Relaxed crystal structures

RbMnBr3 (Pm-3m), relaxed in r2SCAN+U+rVV10:
{"group": "Pm-3m", "cell": {"a": 5.332}, "sites": [["Rb", "1b", 0.5, 0.5, 0.5], ["Mn", "1a", 0, 0, 0], ["Br", "3d", 0.5, 0, 0]]}

MnBr2 (I-42d), relaxed in r2SCAN+U+rVV10:
{"group": "I-42d", "cell": {"a": 5.706, "c": 11.35}, "sites": [["Mn", "4a", 0, 0, 0], ["Br", "8d", 0.2645, 0.25, 0.125]]}

MnBr2 (Pn-3m), relaxed in r2SCAN+U+rVV10:
{"group": "Pn-3m", "origin": 1, "cell": {"a": 5.756}, "sites": [["Mn", "2a", 0, 0, 0], ["Br", "4b", 0.25, 0.25, 0.25]]}

Rb2MnBr5 (P4/mmm), relaxed in r2SCAN+U+rVV10:
{"group": "P4/mmm", "cell": {"a": 7.265, "c": 5.207}, "sites": [["Rb", "2e", 0, 0.5, 0.5], ["Mn", "1a", 0, 0, 0], ["Br", "1b", 0, 0, 0.5], ["Br", "4j", 0.2467, 0.2467, 0]]}

MnBr (R-3m), relaxed in r2SCAN+U+rVV10:
{"group": "R-3m", "cell": {"a": 3.671, "c": 25.531}, "sites": [["Mn", "6c", 0, 0, 0.3736], ["Br", "6c", 0, 0, 0.1028]]}

MnBr (P21/m), relaxed in r2SCAN+U+rVV10:
{"group": "P2_1/m", "cell": {"a": 5.553, "b": 3.573, "c": 5.681, "beta": 116.24}, "sites": [["Mn", "2e", 0.1467, 0.25, 0.4153], ["Br", "2e", 0.6699, 0.25, 0.819]]}
